Relaxed structures: amorphous Ge40S32Se28

A learned potential made each cell by melting and quenching, and DFT then relaxed it at 0 K.

A cell of the glass, with its volume free (Ge40S32Se28), relaxed in r2SCAN+rVV10:
100
Lattice="13.8253 0 0 0 13.8253 0 0 0 13.8253" pbc="T T T"
S 10.081 7.351 0.428
Ge 2.997 13.008 0.445
Ge 11.445 5.69 0.522
Ge 4.913 7.237 0.551
S 7.813 1.238 0.65
S 11.858 10.085 0.681
Se 5.518 12.23 0.725
Ge 13.548 11.535 0.799
S 11.427 1.194 1.123
Ge 5.346 4.696 1.105
S 2.706 7.502 1.142
Se 1.868 3.787 1.239
S 1.712 10.735 1.375
Se 7.734 4.862 1.611
S 6.202 8.835 1.63
Ge 13.777 0.857 1.651
Ge 3.971 2.112 2.073
Ge 2.64 5.767 2.508
Se 11.565 4.666 2.629
Ge 8.938 10.024 2.713
S 13.019 12.646 2.71
Se 2.83 0.086 2.752
Ge 0.065 4.084 2.868
Se 4.736 5.391 3.436
S 9.22 7.789 3.498
Se 0.015 9.049 3.638
Se 8.909 13.575 3.576
Ge 1.167 11.274 3.677
Ge 5.871 8.806 3.809
S 0.997 5.73 4.023
Se 13.761 2.054 4.117
S 3.707 9.264 4.187
S 7.058 10.718 4.197
Ge 7.881 1.956 4.304
Se 10.777 10.646 4.475
Ge 11.221 2.048 4.586
S 5.694 1.099 4.795
Se 7.735 5.128 5.197
Ge 10.06 8.506 5.393
Ge 9.789 12.621 5.504
Ge 6.654 7.236 5.578
Ge 13.52 8.667 5.914
Se 11.67 0.122 6.246
S 11.739 7.303 6.255
Ge 3.446 8.656 6.333
S 2.736 1.924 6.368
Se 11.359 3.835 6.486
Ge 6.89 10.699 6.633
S 8.422 1.846 6.715
Ge 3.154 12.241 6.676
Ge 4.91 1.604 6.766
Ge 0.017 3.828 6.873
S 4.861 6.976 6.864
Se 1.475 7.363 6.869
Se 8.266 8.435 7.003
Se 13.177 10.71 6.999
Ge 7.539 3.863 7.231
S 8.621 12.135 7.288
Ge 10.617 1.871 7.914
S 3.475 10.24 7.86
S 5.184 13.459 7.934
S 5.491 3.41 7.968
Ge 1.853 1.221 8.318
S 1.612 12.874 8.333
S 13.668 2.197 8.459
Se 8.917 4.724 8.96
Ge 13.673 6.923 9.189
Ge 12.47 10.129 9.232
Se 10.418 8.948 9.345
S 6.825 9.734 9.726
S 12.133 12.29 9.695
S 5.447 6.086 9.907
Ge 4.495 13.727 10.124
Se 3.163 1.872 10.201
S 0.165 8.984 10.348
Ge 8.989 10.739 10.343
Se 11.773 5.635 10.447
Se 1.656 5.66 10.423
Ge 7.32 5.177 10.684
Ge 6.281 7.927 10.893
Se 6.666 0.099 11.127
Se 3.626 11.788 11.064
S 10.636 0.803 11.409
Ge 13.637 4.956 11.65
S 8.058 6.936 11.832
Ge 11.564 12.572 11.873
S 6.685 3.488 11.995
Ge 5.852 11.147 12.062
Se 0.013 2.637 12.262
Se 4.573 8.698 12.372
Ge 11.184 8.515 12.486
S 9.086 9.848 12.603
Se 10.283 4.057 12.714
Se 0.023 12.953 12.777
Ge 11.645 2.028 12.938
Ge 5.992 0.425 13.418
S 4.113 1.587 13.48
Se 13.583 6.33 13.646
Ge 8.126 3.34 13.715
Ge 10.088 11.617 13.823

A cell of the glass, with its volume free (Ge40S32Se28), relaxed in r2SCAN+rVV10:
100
Lattice="13.8481 0 0 0 13.8481 0 0 0 13.8481" pbc="T T T"
Ge 13.434 1.509 0.018
S 4.084 5.971 0.07
Se 0.238 6.655 0.051
Se 10.75 9.728 0.178
S 3.23 0.028 0.313
Ge 12.404 4.943 0.251
Ge 0.464 12.848 0.473
Ge 2.971 8.891 0.773
Ge 11.859 11.765 0.888
S 10.381 13.573 0.914
S 6.915 3.712 1.022
Ge 6.055 12.008 1.019
Se 10.539 6.205 1.155
S 1.131 10.215 1.268
S 7.393 7.386 1.393
Se 12.807 3.153 1.696
Ge 11.821 8.428 1.961
Se 3.135 2.901 2.117
Ge 3.567 5.223 2.119
Se 8.018 10.923 2.056
Ge 7.016 5.461 2.404
S 4.389 9.225 2.731
Ge 2.372 11.386 2.904
S 5.359 13.069 2.87
Se 1.845 6.476 3.205
S 0.842 13.305 3.183
Se 11.41 11.306 3.281
Ge 7.379 8.657 3.372
Ge 10.315 5.99 3.609
Se 8.606 0.717 3.655
S 5.158 5.555 3.657
Ge 7.348 12.552 3.797
Se 9.95 8.328 3.937
Se 8.462 4.642 4.104
Ge 3.157 8.223 4.247
Ge 12.902 12.762 4.302
S 12.088 1.076 4.494
Se 1.226 9.726 4.63
Se 12.303 5.447 4.709
S 1.359 2.032 5.2
Ge 10.072 0.978 5.529
S 7.206 11.423 5.689
Se 3.362 12.779 5.738
S 6.821 1.072 6.266
S 3.915 8.203 6.332
S 4.492 3.34 6.419
Ge 1.618 11.374 6.372
Ge 12.063 3.717 6.476
Ge 13.438 1.524 6.638
S 9.885 2.947 6.584
Se 13.207 12.048 6.553
Ge 5.875 6.891 6.668
Ge 2.286 3.235 6.764
S 1.487 5.324 6.79
Se 10.034 13.09 7.14
Ge 7.584 13.044 7.303
S 10.633 8.458 7.563
Se 0.236 8.049 7.726
Ge 4.523 11.761 7.679
Ge 5.495 1.949 7.811
S 7.04 8.854 7.88
S 12.106 4.848 8.494
S 8.624 5.595 8.526
Se 2.231 11.042 8.642
Ge 0.453 4.737 8.693
S 4.905 6.099 8.694
Ge 8.867 7.793 8.705
Se 1.444 2.525 8.868
Ge 2.332 8.46 9.001
Se 4.45 0.199 9.125
Ge 12.316 8.786 9.05
S 6.718 2.859 9.48
Ge 6.657 5.094 9.54
S 12.432 10.912 9.587
Ge 9.89 0.869 9.815
Ge 8.915 10.989 9.817
Ge 6.848 13.57 9.808
S 12.115 1.412 10.036
Ge 6.191 8.828 10.175
S 1.437 5.598 10.505
Se 6.609 11.32 10.765
S 11.946 7.539 10.895
Se 8.715 8.63 10.945
S 10.083 12.499 11.314
Se 1.479 9.071 11.392
Ge 0.173 7.092 11.573
Se 0.839 12.728 11.729
Se 7.117 5.633 11.816
Ge 13.269 10.632 11.801
S 11.812 4.463 12.01
Ge 11.773 2.192 12.104
Ge 3.35 12.724 12.101
Se 9.311 2.076 12.227
S 4.63 2.749 12.221
S 1.145 2.7 12.613
Ge 9.123 13.661 12.993
Ge 5.603 4.465 13.232
Se 6.79 13.786 13.411
Se 4.538 10.692 13.55
Ge 2.998 2.214 13.69

A cell of the glass, with its volume free (Ge40S32Se28), relaxed in r2SCAN+rVV10:
100
Lattice="13.8078 0 0 0 13.8078 0 0 0 13.8078" pbc="T T T"
Se 6.134 12.7 0.145
Ge 3.209 4.794 0.327
Se 11.776 11.401 0.356
Ge 6.89 4.651 0.488
Ge 12.927 8.957 0.455
S 2.34 6.855 0.744
S 8.33 10.02 0.714
S 2.663 0.439 1.202
S 11.052 7.841 1.4
Ge 7.838 8.034 1.604
Ge 4.445 1.649 1.84
Se 5.484 7.967 1.758
Ge 9.892 11.127 1.892
Se 13.193 5.142 2.05
Ge 10.847 4.486 2.157
Ge 6.803 12.777 2.409
Se 3.545 3.8 2.498
S 9.022 13.149 2.487
S 0.014 9.26 2.638
Se 6.737 4.446 2.84
Se 2.934 10.11 3.008
Se 10.703 2.291 3.095
Ge 13.255 2.045 3.273
Ge 11.826 8.654 3.291
Ge 8.841 5.421 3.417
S 5.629 0.639 3.478
Ge 5.161 9.501 3.525
S 8.6 7.619 3.676
S 6.78 11.015 3.813
S 10.596 10.438 3.901
S 13.1 13.616 3.89
Se 2.138 6.311 4.221
Ge 2.287 12.351 4.246
Ge 13.651 5.712 4.295
Ge 2.423 8.676 5.143
Se 11.998 7.181 5.189
Se 2.495 1.612 5.313
Ge 9.021 2.408 5.254
S 4.772 8.472 5.443
Se 13.405 3.597 5.499
S 8.962 4.735 5.528
Se 4.973 4.228 5.788
S 4.11 12.068 5.8
Se 0.681 11.233 6.069
Ge 13.345 13.481 6.118
Ge 3.914 0.287 6.654
Ge 2.605 4.806 6.674
Se 11.165 12.713 6.789
Ge 5.937 6.29 7.114
Ge 11.662 4.546 7.24
Ge 0.892 1.601 7.266
S 10.181 2.564 7.444
Se 5.985 0.993 7.533
S 3.624 6.679 7.845
Se 6.296 10.963 7.796
Ge 5.093 3.151 7.931
Ge 2.372 11.358 7.869
Ge 10.59 0.507 8.368
S 9.746 9.838 8.396
Se 2.422 13.722 8.521
Se 2.946 3.2 8.855
S 12.83 8.185 9.012
S 13.085 4.042 9.096
Ge 4.395 10.252 9.073
Se 6.436 4.629 9.162
S 8.678 13.63 9.198
Ge 7.733 9.975 9.383
Se 9.833 6.115 9.482
Ge 10.743 8.32 9.715
S 7.141 7.885 9.79
S 0.844 11.083 9.754
S 12.152 0.621 10.006
Ge 3.993 5.683 10.003
Ge 4.933 8.038 10.291
Ge 11.67 4.964 10.468
S 4.299 11.895 10.693
Se 1.805 7.393 10.87
Ge 13.753 9.108 10.945
Ge 9.483 12.292 10.902
S 7.588 11.131 11.282
Ge 2.224 11.751 11.433
S 10.146 3.441 11.521
Ge 11.59 10.917 11.65
Ge 11.049 1.297 11.822
S 10.423 8.901 11.823
S 4.594 1.379 11.872
S 1.197 13.731 11.886
Se 12.58 5.771 12.491
S 4.998 8.71 12.454
S 9.447 0.03 12.615
Se 1.668 3.521 12.827
Ge 2.858 8.253 12.794
Ge 2.617 1.303 12.938
S 5.102 4.984 12.987
Se 1.885 10.414 13.391
Se 12.529 1.889 13.549
Se 7.809 2.579 13.513
Ge 11.334 3.996 13.509
Ge 5.848 1.258 13.706
Se 8.416 6.386 13.731

A cell of the glass, with its volume free (Ge40S32Se28), relaxed in r2SCAN+rVV10:
100
Lattice="13.7647 0 0 0 13.7647 0 0 0 13.7647" pbc="T T T"
Se 10.399 5.352 0.178
S 8.772 8.348 0.556
Ge 2.801 3.023 0.742
Se 5.127 8.812 0.665
S 6.666 5.546 1.087
Ge 9.752 10.492 1.121
S 4.143 12.16 1.205
Ge 12.804 4.091 1.427
Se 0.077 6.586 1.5
Ge 11.398 13.086 1.496
Se 4.812 2.114 1.64
Ge 6.963 7.684 1.715
Se 8.641 2.488 1.969
S 12.482 1.324 2.06
Ge 5.533 10.67 2.117
Se 11.71 9.116 2.153
Ge 13.108 11.022 2.3
Se 7.683 11.443 2.356
S 1.594 10.275 2.605
Ge 4.096 0.085 2.652
Se 1.504 3.375 2.76
Ge 7.686 4.55 2.805
S 3.653 6.773 2.911
Ge 1.744 5.736 3.007
S 1.949 0.15 3.38
Se 9.214 6.155 3.578
Ge 12.478 6.929 3.606
Ge 11.064 2.05 3.701
Se 10.225 12.877 3.728
S 12.071 4.268 3.789
Ge 6.923 8.096 4.166
Ge 1.742 11.835 4.188
Se 5.167 9.787 4.391
Se 5.682 13.559 4.393
Se 6.145 3.985 4.544
Ge 2.998 8.23 4.674
S 13.342 11.262 4.708
S 0.825 6.323 4.96
S 8.662 9.143 5.14
Ge 10.244 4.771 5.446
Ge 11.915 12.884 5.362
Ge 6.189 6.158 5.539
Se 13.304 0.956 5.929
S 2.926 1.848 6.238
Ge 4.094 13.708 6.162
Se 2.81 11.676 6.265
S 4.246 6.925 6.421
S 11.138 6.797 6.507
Ge 9.137 7.838 6.896
Se 9.607 1.575 7.031
Ge 2.291 5.633 7.041
S 12.757 4.04 7.128
S 7.739 12.077 7.053
S 11.245 11.771 7.15
Se 7.758 5.944 7.342
Ge 11.931 2.044 7.54
Se 1.368 7.918 7.613
Ge 9.552 13.074 7.806
S 5.937 9.127 7.867
Se 5.199 0.077 8.238
Ge 3.752 1.968 8.344
Se 5.063 3.915 8.29
Ge 12.305 5.846 8.57
Ge 7.564 10.385 8.58
Se 9.612 9.17 8.806
S 1.003 10.699 9.472
S 1.955 1.567 9.639
S 12.352 1.724 9.721
Ge 5.494 7.572 9.67
Ge 12.765 13.055 9.739
Ge 1.944 8.627 9.769
Se 10.361 4.969 10.011
S 10.038 13.147 10.019
S 2.48 5.273 10.093
S 6.808 11.426 10.402
Ge 10.001 2.245 10.454
Ge 4.788 5.08 10.472
S 3.917 8.824 10.8
Ge 6.964 1.451 11.107
Se 7.289 7.515 11.291
Ge 2.975 0.893 11.536
Ge 1.303 11.472 11.532
Ge 8.578 12.183 11.544
S 3.332 12.451 11.631
S 4.755 2.143 11.829
Se 12.133 7.893 11.761
Ge 0.76 7.979 11.808
Ge 11.665 5.587 11.918
S 13.429 12.946 11.962
S 7.622 3.554 12.121
Se 13.535 4.129 12.128
Ge 1.629 5.636 12.115
Se 10.007 10.479 12.195
S 10.878 1.959 12.627
Ge 7.329 9.519 12.66
Se 7.635 13.699 13.021
S 1.249 9.801 13.07
Se 1.477 1.457 13.341
Ge 9.307 3.236 13.503
S 3.212 5.071 13.648

A cell of the glass, with its volume free (Ge40S32Se28), relaxed in r2SCAN+rVV10:
100
Lattice="13.8943 0 0 0 13.8943 0 0 0 13.8943" pbc="T T T"
S 12.611 10.243 0.005
Se 7.75 6.313 0.106
Ge 0.404 11.801 0.092
Ge 6.104 7.92 0.662
Ge 2.531 8.821 0.781
Ge 6.658 1.101 0.962
S 0.666 7.634 1.13
Ge 0.823 3.873 1.183
S 2.198 2.125 1.475
Ge 12.482 2.819 1.608
S 9.54 9.387 1.879
Ge 11.507 10.425 1.907
Se 11.541 6.287 2.013
Ge 0.328 0.98 2.116
Se 5.655 2.941 2.176
Se 1.039 12.551 2.236
S 7.506 13.564 2.395
Ge 1.374 5.935 2.465
Ge 5.59 12.246 2.505
S 3.161 9.695 2.739
S 3.538 5.849 2.941
Se 6.429 7.829 3.003
Se 11.071 12.506 2.963
Ge 9.429 6.34 3.433
S 9.299 3.954 3.509
Ge 4.157 7.902 3.601
Se 13.033 9.546 3.621
Ge 11.632 3.27 4.007
Ge 12.444 7.108 3.979
S 4.421 0.075 4.374
Se 0.614 1.916 4.398
Ge 5.489 2.078 4.381
S 6.506 11.07 4.383
S 0.485 6.233 4.55
S 10.906 1.14 4.727
Ge 11.974 11.412 4.865
S 6.771 5.505 5.407
S 7.386 1.782 5.519
Ge 8.197 3.845 5.499
S 10.904 6.767 5.552
Ge 12.889 0.765 5.665
S 4.045 3.253 5.661
Ge 5.436 12.417 5.71
S 13.645 12.523 5.756
Se 3.687 7.665 5.895
S 10.573 10.607 6.386
Ge 11.83 4.663 6.488
Se 3.358 11.583 6.506
Ge 5.023 5.072 6.969
S 13.855 9.232 7.054
Ge 4.262 9.552 7.195
S 2.056 0.621 7.279
Se 9.59 3.988 7.434
S 6.69 13.24 7.38
S 6.442 9.64 7.641
Ge 4.117 1.62 7.677
Se 12.595 1.507 7.903
Ge 12.04 10.108 8.062
Ge 10.793 13.552 8.371
Se 1.296 5.999 8.496
Ge 8.064 6.093 8.515
Ge 12.803 5.628 8.714
S 6.459 4.297 8.814
Ge 1.134 8.322 8.776
Ge 6.55 11.543 8.824
S 12.627 12.074 9.047
S 10.751 8.665 9.169
Ge 1.219 1.275 9.253
S 2.997 3.078 9.276
Se 3.317 9.05 9.295
Se 8.695 11.263 9.783
Se 12.668 3.681 10.122
Ge 4.866 5.594 10.156
Ge 12.271 7.406 10.349
S 5.959 1.439 10.353
Se 9.466 5.589 10.542
Se 6.355 7.663 10.59
Se 4.947 11.825 10.564
Se 0.142 8.946 10.804
Se 10.485 0.429 10.853
Ge 3.799 2.224 11.381
Ge 11.832 12.06 11.444
Ge 7.319 3.161 11.543
Ge 8.596 12.933 11.492
Ge 6.187 13.559 11.672
Ge 8.272 7.156 11.815
S 9.605 8.967 12.137
Se 5.114 4.228 12.298
Ge 12.781 4.644 12.269
Se 13.711 13.427 12.413
S 11.933 6.709 12.474
Se 1.187 4.535 12.829
Se 2.277 10.589 13.137
S 8.129 1.905 13.446
Se 11.28 3.268 13.508
S 9.43 12.26 13.501
Se 4.024 7.335 13.592
S 5.091 13.871 13.601
Ge 8.766 10.142 13.797
Se 6.422 10.195 13.88

A cell of the glass, with its volume free (Ge40S32Se28), relaxed in r2SCAN+rVV10:
100
Lattice="13.8779 0 0 0 13.8779 0 0 0 13.8779" pbc="T T T"
Ge 13.053 3.772 0.067
Ge 0.308 0.553 0.193
Ge 11.602 7.248 0.626
Se 1.201 8.852 0.599
S 1.41 12.589 0.845
Se 6.033 3.426 0.925
Ge 3.563 13.193 0.854
S 4.603 11.19 1.044
Se 4.33 6.511 1.287
Ge 1.949 6.749 1.251
S 7.165 13.713 1.332
Se 9.918 2.335 1.386
S 7.71 7.361 1.482
Se 0.371 2.285 1.723
Ge 8.965 9.161 1.809
Se 12.28 5.267 1.945
Ge 5.948 1.479 2.27
Ge 9.875 4.628 2.351
S 11.045 8.633 2.401
S 3.876 0.671 2.613
S 10.369 12.472 2.569
Ge 12.457 13.218 3.245
S 1.469 6.032 3.356
S 7.709 10.154 3.371
Ge 4.853 6.266 3.608
S 7.001 5.753 4.064
Se 4.38 8.545 4.175
Ge 9.225 11.518 4.185
S 6.856 1.89 4.283
S 10.151 3.817 4.558
S 4.01 4.428 4.612
Se 0.624 9.693 4.688
Ge 0.321 7.24 4.829
Ge 6.159 3.903 5.01
Ge 12.603 11.346 5.01
Se 11.637 0.792 5.145
S 12.041 6.768 5.166
Se 1.504 13.759 5.203
Se 0.312 3.685 5.375
S 10.655 10.101 5.368
S 4.714 12.581 5.501
Ge 11.946 4.556 5.56
S 8.44 12.999 5.619
Ge 13.766 1.437 5.915
Ge 4.985 8.707 6.442
Ge 6.575 12.246 6.693
Se 1.538 6.847 6.825
Ge 3.345 13.817 6.844
Se 3.856 2.203 7.022
Se 6.999 9.881 7.013
Ge 1.354 9.207 7.122
Se 7.108 3.779 7.212
S 12.794 11.924 7.255
S 5.006 6.704 7.374
S 3.436 9.984 7.494
Ge 10.549 11.003 7.64
Se 11.048 4.089 7.742
Ge 7.318 6.284 7.799
Ge 11.529 13.871 7.98
S 13.672 1.219 8.238
Se 11.721 8.846 8.299
Se 6.743 13.587 8.568
Ge 5.673 2.1 8.75
Se 2.643 13.016 8.945
Ge 12.674 3.095 9.135
Ge 13.07 6.287 9.134
Ge 0.015 9.778 9.165
Ge 3.082 4.987 9.308
Ge 4.484 11.455 9.455
Ge 5.314 7.944 10.007
S 0.324 4.379 10.063
S 6.914 6.137 10.149
Se 0.931 7.842 10.181
S 11.848 12.653 10.293
S 8.91 9.302 10.43
Ge 10.979 8.53 10.578
Se 11.063 2.258 10.675
Se 4.013 3.241 10.704
S 11.347 6.404 10.926
S 3.637 6.553 11.047
Ge 13.648 11.34 11.207
Se 3.152 10.722 11.453
Ge 12.41 0.532 11.583
Se 0.823 1.089 11.771
Ge 5.359 5.059 11.803
S 6.728 12.018 11.933
Se 7.856 1.549 11.952
S 12.171 9.727 12.101
Ge 8.371 8.609 12.52
S 8.657 4.808 12.614
Se 5.94 8.509 12.609
Se 4.149 0.548 12.81
Ge 13.636 7.585 12.777
Ge 5.07 10.754 12.776
Ge 6.455 0.034 13.087
Se 1.233 5.235 13.452
S 12.062 13.727 13.658
Ge 9.219 6.606 13.83
S 9.009 10.346 13.808
Ge 8.193 2.997 13.856
